Relaxed point defects in Sc4Bi3Te (Cmmm)

Each is one defect in a periodic cell, named by the atoms that it adds and removes. Nearby atoms may have rearranged, and its site needn't be the most stable one. Unless it was free, the lattice is the bulk crystal's, which may come from another functional.

One interstitial S atom (Bi24SSc32Te8), relaxed in r2SCAN+rVV10 with the lattice free:
65
Lattice="-8.4562 0 -8.4868 16.9123 0 0 0 -11.9559 0" pbc="T T T"
Bi 2.109 -9.013 -8.452
Bi 6.352 -9.013 -8.452
Sc -6.33 -0.026 -8.48
Sc -2.121 -0.026 -8.48
Sc 2.037 -6.015 -8.401
Sc 6.424 -6.015 -8.401
Bi -6.293 -3.019 -8.44
Bi -2.158 -3.019 -8.44
Te -4.225 -6.219 -6.738
Te 0.024 -11.954 -6.371
Te 8.438 -11.954 -6.371
Sc -4.225 -9.087 -6.399
Sc -0.02 -8.978 -6.372
Sc 8.482 -8.978 -6.372
Sc 0.077 -3.007 -6.436
Sc 4.231 -3.013 -6.366
Sc 8.385 -3.007 -6.436
Bi -4.225 -0.075 -6.365
Bi 4.231 -0.035 -6.38
Sc 4.231 -9.023 -6.333
Bi -0.049 -5.992 -6.334
Te 4.231 -6.017 -6.314
Bi 8.51 -5.992 -6.334
Sc -4.225 -3.068 -6.228
Sc -2.133 -11.869 -4.244
Sc 10.594 -11.869 -4.244
Bi 2.095 -8.98 -4.244
Bi 6.367 -8.98 -4.244
Bi -2.133 -8.909 -4.244
Bi 10.595 -8.909 -4.244
Sc 2.084 -5.985 -4.244
Sc 6.377 -5.985 -4.244
Sc -2.173 -5.895 -4.244
Sc 10.634 -5.895 -4.244
S -4.225 -4.533 -4.244
Bi 2.137 -2.999 -4.244
Bi 6.324 -2.999 -4.244
Bi -1.81 -2.783 -4.244
Bi 10.272 -2.783 -4.244
Sc 2.162 -0.004 -4.244
Sc 6.299 -0.004 -4.244
Sc 12.687 -3.068 -2.261
Sc 4.231 -9.023 -2.156
Bi -0.049 -5.992 -2.155
Te 4.231 -6.017 -2.175
Bi 8.51 -5.992 -2.155
Te 0.024 -11.954 -2.117
Te 8.438 -11.954 -2.117
Sc 12.687 -9.087 -2.09
Sc -0.02 -8.978 -2.116
Sc 8.482 -8.978 -2.116
Sc 0.077 -3.007 -2.052
Sc 4.231 -3.013 -2.123
Sc 8.385 -3.007 -2.052
Bi 12.687 -0.075 -2.123
Bi 4.231 -0.035 -2.108
Te 12.687 -6.219 -1.751
Sc 2.037 -6.015 -0.088
Sc 6.424 -6.015 -0.088
Bi 2.109 -9.013 -0.037
Bi 6.352 -9.013 -0.037
Bi 10.62 -3.019 -0.048
Bi 14.754 -3.019 -0.048
Sc 10.582 -0.026 -0.009
Sc 14.791 -0.026 -0.009
